Relaxed structures from a DFT study of AlCl adsorbed on Al/Sc-terminated Al3Sc(111)

They can include metastable forms and reference structures, such as a clean host or a free molecule. Learned potentials proposed many of the starting structures, and made any amorphous part.

A slab (Al49ClSc16), relaxed in rev-vdW-DF2 with the first 32 atoms held:
66
Lattice="11.5808 0 0 -5.7904 10.0292 0 0 0 25" pbc="T T F"
Sc 0 0 6
Al 2.895 0 6
Sc 5.79 0 6
Al 8.686 0 6
Al -1.448 2.507 6
Al 1.448 2.507 6
Al 4.343 2.507 6
Al 7.238 2.507 6
Sc -2.895 5.015 6
Al 0 5.015 6
Sc 2.895 5.015 6
Al 5.79 5.015 6
Al -4.343 7.522 6
Al -1.448 7.522 6
Al 1.448 7.522 6
Al 4.343 7.522 6
Al 1.448 0.836 8.364
Al 4.343 0.836 8.364
Al 7.238 0.836 8.364
Al 10.133 0.836 8.364
Sc 0 3.343 8.364
Al 2.895 3.343 8.364
Sc 5.79 3.343 8.364
Al 8.686 3.343 8.364
Al -1.448 5.85 8.364
Al 1.448 5.85 8.364
Al 4.343 5.85 8.364
Al 7.238 5.85 8.364
Sc -2.895 8.358 8.364
Al 0 8.358 8.364
Sc 2.895 8.358 8.364
Al 5.79 8.358 8.364
Sc 2.889 1.675 10.699
Sc 8.687 1.675 10.7
Sc -0.002 6.683 10.7
Sc 5.789 6.687 10.721
Al -0.004 1.698 10.792
Al 5.787 1.711 10.776
Al -1.432 4.17 10.79
Al 1.422 4.169 10.792
Al 4.343 4.167 10.761
Al 7.231 4.165 10.762
Al -2.886 6.699 10.763
Al 2.882 6.701 10.766
Al -4.332 9.2 10.761
Al -1.483 9.177 10.775
Al 1.473 9.179 10.77
Al 4.323 9.198 10.766
Sc 5.788 0.001 13.053
Al 5.785 4.861 13.134
Sc 2.917 5.028 13.115
Sc 8.658 5.031 13.122
Al -4.211 7.604 13.133
Al 4.21 7.598 13.139
Sc 5.79 10.004 13.116
Al 2.907 0.013 13.241
Al 8.659 0.01 13.231
Al -1.432 2.525 13.247
Al 4.338 2.491 13.242
Al 7.242 2.477 13.246
Al -0.008 4.993 13.247
Al -1.419 7.533 13.246
Al 1.425 7.54 13.232
Al 1.432 2.516 13.255
Al 5.803 6.681 14.999
Cl 5.782 6.696 17.126

A slab (Al49ClSc16), relaxed in rev-vdW-DF2 with the first 32 atoms held:
66
Lattice="11.5808 0 0 -5.7904 10.0292 0 0 0 25" pbc="T T F"
Sc 0 0 6
Al 2.895 0 6
Sc 5.79 0 6
Al 8.686 0 6
Al -1.448 2.507 6
Al 1.448 2.507 6
Al 4.343 2.507 6
Al 7.238 2.507 6
Sc -2.895 5.015 6
Al 0 5.015 6
Sc 2.895 5.015 6
Al 5.79 5.015 6
Al -4.343 7.522 6
Al -1.448 7.522 6
Al 1.448 7.522 6
Al 4.343 7.522 6
Al 1.448 0.836 8.364
Al 4.343 0.836 8.364
Al 7.238 0.836 8.364
Al 10.133 0.836 8.364
Sc 0 3.343 8.364
Al 2.895 3.343 8.364
Sc 5.79 3.343 8.364
Al 8.686 3.343 8.364
Al -1.448 5.85 8.364
Al 1.448 5.85 8.364
Al 4.343 5.85 8.364
Al 7.238 5.85 8.364
Sc -2.895 8.358 8.364
Al 0 8.358 8.364
Sc 2.895 8.358 8.364
Al 5.79 8.358 8.364
Sc 2.898 1.667 10.701
Sc 8.679 1.675 10.7
Al -1.452 4.165 10.748
Sc 5.796 6.686 10.701
Al 1.458 9.204 10.748
Al -0.002 1.711 10.77
Al 5.784 1.711 10.782
Al 1.45 4.175 10.786
Al 4.343 4.179 10.811
Al 7.2 4.165 10.782
Al -2.904 6.719 10.777
Sc -0.014 6.694 10.757
Al 2.9 6.686 10.786
Al -4.313 9.176 10.76
Al -1.48 9.184 10.777
Al 4.308 9.176 10.77
Sc -5.777 10.022 13.047
Sc 5.793 0 13.087
Al -0.052 4.86 13.083
Sc -2.894 5.012 13.087
Al 1.556 7.644 13.083
Al 8.705 0.013 13.233
Al 1.43 2.452 13.194
Al 4.367 2.522 13.229
Al 10.131 2.484 13.232
Al 5.79 4.987 13.229
Al -4.316 7.537 13.238
Al 4.382 7.564 13.194
Al -2.895 10 13.238
Al 7.224 2.515 13.262
Sc 2.843 5.045 13.316
Al -1.454 7.526 13.303
Al 0.587 6.348 15.124
Cl 2.512 5.236 15.904

A slab (Al49ClSc16), relaxed in rev-vdW-DF2 with the first 32 atoms held:
66
Lattice="11.5808 0 0 -5.7904 10.0292 0 0 0 25" pbc="T T F"
Sc 0 0 6
Al 2.895 0 6
Sc 5.79 0 6
Al 8.686 0 6
Al -1.448 2.507 6
Al 1.448 2.507 6
Al 4.343 2.507 6
Al 7.238 2.507 6
Sc -2.895 5.015 6
Al 0 5.015 6
Sc 2.895 5.015 6
Al 5.79 5.015 6
Al -4.343 7.522 6
Al -1.448 7.522 6
Al 1.448 7.522 6
Al 4.343 7.522 6
Al 1.448 0.836 8.364
Al 4.343 0.836 8.364
Al 7.238 0.836 8.364
Al 10.133 0.836 8.364
Sc 0 3.343 8.364
Al 2.895 3.343 8.364
Sc 5.79 3.343 8.364
Al 8.686 3.343 8.364
Al -1.448 5.85 8.364
Al 1.448 5.85 8.364
Al 4.343 5.85 8.364
Al 7.238 5.85 8.364
Sc -2.895 8.358 8.364
Al 0 8.358 8.364
Sc 2.895 8.358 8.364
Al 5.79 8.358 8.364
Sc 2.891 1.684 10.71
Sc 8.681 1.674 10.702
Sc 0.007 6.682 10.711
Sc 5.777 6.683 10.711
Al -0.011 1.7 10.776
Al 5.793 1.701 10.771
Al -1.435 4.162 10.769
Al 1.413 4.161 10.772
Al 4.368 4.164 10.768
Al 7.215 4.163 10.771
Al -2.898 6.716 10.772
Al 2.893 6.725 10.772
Al -4.32 9.181 10.778
Al -1.474 9.181 10.772
Al 1.469 9.191 10.768
Al 4.313 9.188 10.776
Sc -2.898 5.035 13.098
Sc 2.89 5.017 13.06
Sc -5.772 10.018 13.106
Sc -0.017 10.022 13.096
Al 2.892 0.201 13.151
Al -1.447 2.514 13.244
Al 7.234 2.51 13.243
Al 1.4 2.551 13.242
Al 4.387 2.553 13.232
Al 0.004 4.941 13.223
Al 5.772 4.952 13.232
Al -1.263 7.417 13.162
Al 7.058 7.424 13.15
Al 4.28 7.541 13.242
Al 1.514 7.555 13.223
Al 2.891 10.026 13.243
Al -2.907 8.358 14.921
Cl -2.907 8.364 17.041
